Relaxed point defects in BaNb2O6 (C2221)

Each is one defect in a periodic cell, named by the atoms that it adds and removes. Nearby atoms may have rearranged, and its site needn't be the most stable one. Unless it was free, the lattice is the bulk crystal's, which may come from another functional.

Nb in place of one O atom (Ba12Nb25O71, charge +7), loosely relaxed in r2SCAN:
108
Lattice="0 0 10.3398 0 12.2795 0 -11.7317 6.1398 0" pbc="T T T"
O -10.299 6.231 0.096
O -9.289 12.343 0.132
O -1.453 12.376 0.054
O -7.903 4.773 0.221
O -2.342 6.164 0.152
O -3.812 10.892 0.231
Nb -2.347 4.386 0.711
Nb -6.08 4.469 0.705
Nb -1.897 10.492 0.724
Nb -9.355 10.559 0.703
Nb -5.595 10.574 0.742
Nb -9.756 16.634 0.747
O -5.581 8.642 1.103
O -2.228 8.631 1.112
O -9.54 14.769 1.132
O -6.187 14.803 1.102
O -4.045 4.1 1.247
O -10.405 8.848 1.205
O -11.728 16.471 1.154
O -1.298 2.719 1.27
O -7.677 10.242 1.258
O -10.348 11.1 2.418
O -1.431 4.953 2.477
O -2.308 11.236 2.545
Ba -0.033 0.366 2.554
O -9.455 5.102 2.557
O -6.227 5.192 2.553
Ba -4.005 7.09 2.59
Ba -7.85 7.64 2.615
Ba -0.021 7.659 2.616
O -5.521 11.316 2.567
Ba -7.764 13.255 2.608
Ba -3.935 13.796 2.556
Nb -11.728 9.61 2.684
O -1.438 2.542 3.902
O -3.902 4.199 3.884
O -10.315 8.683 3.859
O -7.891 10.335 3.88
O -0.019 10.3 3.943
O -5.673 8.637 4.027
O -2.205 8.613 4.031
O -6.081 14.781 4.017
O -9.529 14.74 4.055
Nb -9.899 16.607 4.341
Nb -6.089 4.433 4.381
Nb -2.155 10.499 4.36
Nb -5.924 10.574 4.391
Nb -2.203 4.495 4.503
O -11.723 10.769 4.512
Nb -9.666 10.627 4.55
O -7.883 4.697 4.815
O -3.963 10.833 4.816
O -10.299 6.176 5.104
O -2.442 6.253 5.068
O -6.358 12.322 5.144
O -1.457 12.277 5.064
O -9.338 12.37 5.055
O -5.424 6.125 5.161
O -3.817 13.785 5.409
O -7.9 7.652 5.453
O -11.713 13.743 5.571
Nb -1.774 1.681 5.851
Nb -9.683 7.761 5.918
Nb -5.62 14.017 5.911
Nb -5.732 7.892 5.95
Nb -1.754 7.903 5.98
Nb -9.607 14.095 6.043
O -2.249 3.678 6.241
O -5.625 3.663 6.269
O -9.533 9.823 6.265
O -6.161 9.837 6.259
O -1.728 9.828 6.281
O -10.032 15.979 6.3
O -0.011 2.03 6.362
O -3.934 8.121 6.372
O -7.804 14.245 6.378
Ba -7.813 4.609 7.701
Ba -0.029 4.617 7.651
Ba -4.021 5.285 7.736
Ba -3.949 10.727 7.706
Ba -0.014 11.347 7.704
O -2.247 13.216 7.685
O -5.498 13.294 7.737
O -1.692 7.031 7.754
O -9.531 7.11 7.756
O -6.25 7.157 7.75
Ba -7.732 11.438 7.752
O -10.049 13.169 7.755
O -0.034 2.036 9.045
O -3.916 8.052 9.141
O -7.83 14.216 9.124
O -5.647 3.704 9.207
O -6.089 9.804 9.203
O -1.68 9.792 9.174
O -9.579 9.867 9.242
O -10.07 15.925 9.19
O -2.153 3.685 9.251
Nb -2.078 1.633 9.459
Nb -9.995 7.856 9.53
Nb -2.125 7.895 9.5
Nb -9.976 13.993 9.55
Nb -6.02 14.04 9.542
Nb -6.128 7.878 9.585
O -0.012 7.524 9.986
O -3.845 13.859 10.036
O -7.943 7.73 10.071
O -5.423 6.168 10.332
O -6.293 12.258 10.328

Nb in place of one O atom (Ba12Nb25O71, charge -1), loosely relaxed in r2SCAN:
108
Lattice="0 0 10.3398 0 12.2795 0 -11.7317 6.1398 0" pbc="T T T"
O -6.345 12.233 0.007
O -7.812 4.619 0.32
O -3.96 10.749 0.332
O 0.001 4.611 0.373
Nb -5.983 4.411 0.776
Nb -9.926 10.537 0.8
Nb -6.012 10.489 0.819
Nb -2.163 10.489 0.767
Nb -9.844 16.543 0.775
Nb -2.067 4.33 0.908
O -1.723 2.417 1.107
O -5.617 8.548 1.143
O -2.216 8.552 1.146
O -9.516 14.652 1.145
O -6.146 14.742 1.138
O -3.94 4.133 1.238
O -10.04 8.57 1.221
O -7.828 10.245 1.225
O -11.701 16.392 1.184
Ba -0.088 0.534 2.087
O -9.413 5.133 2.509
Ba -3.955 13.766 2.531
O -6.181 5.214 2.58
O -1.64 5.155 2.574
Ba -7.786 7.626 2.595
Ba -0.018 7.712 2.619
O -10.016 11.342 2.602
O -5.576 11.326 2.576
O -2.261 11.252 2.578
Ba -7.818 13.185 2.584
Ba -3.844 6.983 2.659
O -1.762 2.174 3.753
O -7.787 10.218 3.931
O -3.967 4.153 3.982
O -5.519 8.673 4.042
O -6.219 14.795 4.034
O -9.482 14.92 4.048
O -11.682 16.582 3.957
O -2.183 8.658 4.054
Nb -5.79 4.414 4.389
Nb -9.531 10.645 4.448
Nb -5.679 10.6 4.436
Nb -9.672 16.935 4.415
Nb -1.943 4.235 4.526
Nb -11.568 8.74 4.473
Nb -1.787 10.623 4.498
O -10.218 6.623 4.699
O -7.841 4.874 4.842
O -11.659 10.744 4.85
O -3.881 10.93 4.83
O -5.356 6.196 5.141
O -2.362 6.194 5.11
O -6.413 12.324 5.12
O -9.336 12.407 5.249
O -1.413 12.283 5.295
O -7.713 7.677 5.434
O -11.673 13.845 5.503
O -3.967 13.822 5.5
Nb -1.953 1.898 5.857
Nb -1.818 7.809 5.867
Nb -5.794 14.01 5.917
Nb -9.681 14.198 5.903
Nb -5.681 7.919 5.972
Nb -9.439 7.975 6.068
O -5.654 3.702 6.295
O -1.693 9.826 6.33
O -6.068 9.871 6.305
O -10.043 16.197 6.271
O -3.865 8.142 6.412
O -11.621 8.273 6.432
O -9.254 9.884 6.385
O -7.848 14.366 6.413
O -2.256 3.829 6.486
O -6.182 7.125 7.728
O -5.599 13.227 7.739
O -10.105 13.307 7.725
Ba -7.827 4.575 7.814
Ba -0.03 4.604 7.839
Ba -3.932 5.267 7.842
O -9.502 6.988 7.796
O -1.623 7.073 7.754
Ba -3.887 10.723 7.792
O -2.277 13.202 7.763
Ba -0.096 11.436 7.852
Ba -7.806 11.472 7.853
O -3.917 8.052 9.134
O -5.611 3.636 9.208
O -2.22 3.609 9.212
O -11.729 8.03 9.203
O -9.511 9.744 9.248
O -1.71 9.741 9.224
O -6.136 9.763 9.219
O -7.827 14.19 9.155
O -10.025 15.869 9.194
Nb -2.168 1.696 9.497
Nb -2.081 7.806 9.525
Nb -9.956 13.903 9.548
Nb -5.988 14.009 9.546
Nb -9.897 7.837 9.567
Nb -6.012 7.818 9.598
O -7.824 7.54 10.012
O -0.016 7.517 10.033
O -3.972 13.686 10.009
O -10.205 6.065 10.338
O -5.373 6.084 10.288
O -2.413 6.054 10.306
O -9.29 12.195 10.278
O -1.541 12.202 10.309

Nb in place of one O atom (Ba12Nb25O71, charge +2, atomic moments summing to 0.8 μB), loosely relaxed in r2SCAN:
108
Lattice="0 0 10.3398 0 12.2795 0 -11.7317 6.1398 0" pbc="T T T"
O -2.425 6.114 0.046
O -9.301 12.425 0.205
O -7.782 4.704 0.31
O -3.879 10.821 0.313
O -11.68 10.794 0.55
Nb -1.888 4.354 0.699
Nb -9.516 10.592 0.671
Nb -9.575 16.717 0.743
Nb -5.722 4.417 0.757
Nb -1.811 10.503 0.759
Nb -5.665 10.56 0.769
O -1.741 2.405 1.124
O -5.622 8.618 1.133
O -2.227 8.595 1.128
O -9.547 14.811 1.135
O -6.135 14.767 1.127
O -3.89 4.174 1.221
O -10.259 8.628 1.204
O -0.002 10.318 1.214
O -7.783 10.287 1.262
Ba -0.032 0.59 2.595
O -1.547 5.031 2.59
O -9.47 5.223 2.568
O -6.172 5.184 2.568
Ba -3.907 7.033 2.589
Ba -7.834 7.764 2.628
Nb -11.379 9.994 2.623
O -2.29 11.277 2.565
O -5.545 11.355 2.577
Ba -7.762 13.241 2.609
Ba -3.894 13.828 2.596
Ba -11.712 13.92 2.607
O -7.788 10.338 3.938
O -1.683 2.462 4.027
O -3.92 4.206 3.957
O -5.608 8.65 4.05
O -2.211 8.588 4.044
O -10.21 8.668 3.964
O -0.028 10.334 3.957
O -6.113 14.779 4.036
O -9.535 14.85 4.027
Nb -1.893 10.491 4.345
Nb -5.842 4.419 4.355
Nb -5.722 10.61 4.423
Nb -9.657 16.749 4.402
Nb -2.001 4.422 4.502
Nb -9.557 10.603 4.497
O -0.003 4.672 4.637
O -7.825 4.733 4.823
O -3.898 10.855 4.833
O -9.363 12.46 4.899
O -2.466 6.182 5.145
O -5.431 6.146 5.189
O -10.321 6.176 5.159
O -6.37 12.316 5.159
O -1.486 12.256 5.178
O -7.87 7.664 5.483
O -3.897 13.766 5.491
O 0.001 7.615 5.557
Nb -1.818 1.701 5.934
Nb -9.682 7.847 5.942
Nb -5.692 14.003 5.946
Nb -5.76 7.917 5.969
Nb -1.802 7.856 5.978
Nb -9.662 14.084 5.995
O -5.635 3.669 6.297
O -2.227 3.687 6.317
O -9.566 9.833 6.333
O -1.727 9.79 6.305
O -6.123 9.853 6.299
O -10.026 15.991 6.301
O -0.028 2.01 6.396
O -3.945 8.112 6.399
O -7.843 14.25 6.372
Ba -7.804 4.611 7.746
Ba -0.018 4.575 7.747
O -10.055 13.189 7.749
O -2.296 13.222 7.73
Ba -3.963 5.283 7.753
O -1.695 7.039 7.769
O -6.252 7.138 7.759
O -9.537 7.159 7.762
Ba -3.904 10.721 7.757
Ba -7.76 11.411 7.758
Ba -0.012 11.403 7.764
O -5.575 13.252 7.76
O -0.059 2.013 9.12
O -3.952 8.095 9.128
O -7.852 14.25 9.117
O -2.218 3.647 9.192
O -5.601 3.669 9.209
O -9.527 9.82 9.172
O -6.131 9.797 9.212
O -1.697 9.774 9.193
O -10.028 15.943 9.194
Nb -2.163 7.865 9.547
Nb -2.182 1.656 9.567
Nb -10.027 7.903 9.627
Nb -6.133 7.868 9.593
Nb -9.991 14.024 9.572
Nb -6.059 14.014 9.571
O -0.037 7.582 9.975
O -3.969 13.712 10.009
O -7.918 7.631 10.075
O -10.305 6.102 10.301
O -5.399 6.165 10.31
O -6.372 12.24 10.327
O -1.478 12.263 10.272

Nb in place of one O atom (Ba12Nb25O71, charge +6, atomic moments summing to 0.9 μB), loosely relaxed in r2SCAN:
108
Lattice="0 0 10.3398 0 12.2795 0 -11.7317 6.1398 0" pbc="T T T"
O -5.424 6.184 0.005
O -6.294 12.276 0.008
O -2.339 6.178 0.138
O -10.283 6.261 0.102
O -9.29 12.351 0.119
O -1.459 12.392 0.068
O -7.909 4.798 0.216
O -3.808 10.912 0.225
Nb -2.37 4.386 0.707
Nb -6.093 4.481 0.703
Nb -1.89 10.512 0.717
Nb -9.345 10.562 0.718
Nb -5.586 10.587 0.744
Nb -9.772 16.665 0.736
O -2.229 8.647 1.112
O -5.562 8.655 1.102
O -9.535 14.792 1.129
O -6.207 14.816 1.102
O -1.357 2.733 1.237
O -4.074 4.116 1.249
O -10.397 8.891 1.216
O -11.726 16.487 1.152
O -7.657 10.247 1.254
O -1.536 4.977 2.486
O -10.229 11.137 2.455
Ba -0.031 0.433 2.559
O -9.462 5.116 2.566
O -6.248 5.195 2.559
Ba -3.993 7.079 2.578
Ba -0.018 7.64 2.602
Ba -7.841 7.654 2.593
O -2.305 11.243 2.552
O -5.501 11.316 2.573
Ba -7.775 13.243 2.601
Ba -3.939 13.807 2.552
Nb -0.004 3.513 2.693
O -1.509 2.51 3.934
O -3.943 4.175 3.893
O -10.215 8.621 3.946
O -7.853 10.314 3.887
O -0.025 10.28 3.928
O -5.655 8.622 4.028
O -2.2 8.593 4.03
O -6.1 14.766 4.02
O -9.536 14.724 4.053
Nb -9.908 16.598 4.331
Nb -6.1 4.419 4.379
Nb -2.13 10.489 4.352
Nb -5.898 10.565 4.397
Nb -2.231 4.466 4.482
Nb -9.638 10.606 4.528
O -11.719 10.718 4.502
O -7.894 4.673 4.821
O -3.947 10.812 4.823
O -2.448 6.223 5.082
O -1.461 12.238 5.114
O -9.319 12.347 5.073
O -10.31 6.11 5.18
O -5.428 6.103 5.171
O -6.356 12.303 5.152
O -3.836 13.755 5.417
O -7.884 7.61 5.45
O -11.709 13.7 5.556
Nb -1.777 1.685 5.838
Nb -9.682 7.775 5.834
Nb -5.727 7.876 5.945
Nb -5.631 14.005 5.915
Nb -1.748 7.88 5.971
Nb -9.611 14.076 6.041
O -2.266 3.67 6.245
O -5.632 3.652 6.271
O -9.513 9.822 6.272
O -6.152 9.821 6.262
O -1.716 9.797 6.282
O -10.048 15.949 6.299
O -0.017 2.016 6.357
O -3.929 8.099 6.37
O -7.806 14.234 6.381
Ba -0.026 4.606 7.621
Ba -7.828 4.617 7.686
Ba -4.013 5.282 7.726
O -9.537 7.142 7.745
Ba -3.931 10.729 7.698
Ba -7.742 11.431 7.746
Ba -0.012 11.372 7.671
O -2.253 13.231 7.703
O -5.508 13.286 7.746
O -1.683 7.033 7.759
O -6.242 7.155 7.754
O -10.055 13.173 7.763
O -0.041 2.053 9.05
O -3.911 8.07 9.133
O -7.831 14.229 9.121
O -5.659 3.717 9.204
O -2.174 3.707 9.226
O -6.077 9.821 9.201
O -1.671 9.808 9.175
O -9.584 9.878 9.237
O -10.07 15.945 9.188
Nb -2.079 1.659 9.468
Nb -9.984 7.875 9.481
Nb -2.119 7.901 9.503
Nb -6.018 14.049 9.544
Nb -6.116 7.891 9.58
Nb -9.968 14.005 9.557
O -0.008 7.551 9.994
O -3.859 13.88 10.038
O -7.929 7.754 10.065

Nb in place of one Ba atom (Ba11Nb25O72, charge +3), loosely relaxed in r2SCAN:
108
Lattice="0 0 10.3398 0 12.2795 0 -11.7317 6.1398 0" pbc="T T T"
O -10.215 6.138 0.015
O -2.43 6.208 0.171
O -11.69 10.835 0.25
O -9.268 12.388 0.155
O -7.779 4.608 0.348
O -3.919 10.757 0.35
Nb -2.081 10.665 0.686
Nb -9.578 16.79 0.713
Nb -5.653 4.393 0.766
Nb -1.768 4.428 0.771
Nb -5.924 10.505 0.83
Nb -9.758 10.553 0.786
O -1.68 2.483 1.1
O -10.051 8.63 1.106
O -5.634 8.598 1.15
O -6.124 14.735 1.14
O -3.853 4.158 1.211
O -7.837 10.308 1.207
O -1.645 8.659 1.34
O -11.729 16.688 1.311
O -10.095 14.786 1.37
Ba -3.735 7.089 2.54
Nb -0.008 9.043 2.488
Ba 0 0.876 2.588
O -1.595 5.048 2.596
O -9.418 5.119 2.601
O -6.147 5.161 2.578
Ba -7.807 7.655 2.571
O -10.13 11.197 2.581
O -5.585 11.305 2.592
O -2.313 11.259 2.585
Ba -7.999 13.223 2.623
Ba -3.927 13.793 2.577
O -11.731 16.567 3.815
O -3.908 4.136 3.945
O -1.749 8.626 3.909
O -7.868 10.269 3.946
O -5.601 8.578 4.024
O -6.103 14.718 4.021
O -9.96 14.765 3.958
O -1.692 2.455 4.05
O -10.039 8.595 4.052
Nb -5.836 4.357 4.334
Nb -2.01 4.381 4.382
Nb -9.973 10.538 4.403
Nb -6.075 10.522 4.389
Nb -2.154 10.614 4.47
Nb -9.667 16.765 4.494
O -7.819 4.606 4.823
O -3.951 10.741 4.831
O -0.047 4.655 4.902
O -2.477 6.193 5.046
O -9.29 12.283 5.051
O -10.294 6.143 5.172
O -5.4 6.056 5.216
O -1.466 12.243 5.163
O -6.365 12.259 5.197
O -7.795 7.554 5.489
O -3.873 13.688 5.493
O -11.705 13.565 5.814
Nb -1.762 7.804 5.87
Nb -9.564 7.872 5.935
Nb -5.681 7.859 5.91
Nb -9.662 13.975 5.924
Nb -5.657 13.96 5.941
Nb -1.793 1.764 5.988
O -5.611 3.613 6.287
O -2.233 3.669 6.303
O -3.873 8.108 6.325
O -9.509 9.796 6.301
O -6.147 9.773 6.289
O -1.719 9.752 6.278
O -7.852 14.262 6.271
O -10.036 15.931 6.299
O -11.724 8.104 6.381
Ba -7.782 4.531 7.747
Ba -0.003 4.644 7.732
Ba -3.972 5.233 7.719
O -1.804 7 7.749
O -6.14 7.112 7.742
Ba -7.767 11.377 7.731
O -9.942 13.148 7.745
O -9.478 7.08 7.754
Ba -3.952 10.672 7.76
Ba -0.001 11.373 7.765
O -2.251 13.226 7.755
O -5.591 13.251 7.765
O -0.002 1.971 9.123
O -5.583 3.656 9.216
O -2.224 3.699 9.198
O -3.888 8.135 9.238
O -9.501 9.844 9.195
O -6.123 9.777 9.219
O -7.855 14.276 9.175
O -1.687 9.763 9.27
O -10.028 15.877 9.291
Nb -2.056 7.803 9.481
Nb -9.921 7.944 9.5
Nb -9.968 13.913 9.532
Nb -2.167 1.777 9.553
Nb -6.061 7.837 9.555
Nb -6.048 14.009 9.589
O -0.034 7.446 9.722
O -7.854 7.585 10.003
O -3.933 13.734 10.005
O -5.375 6.143 10.329
O -6.328 12.225 10.301
O -1.479 12.305 10.332
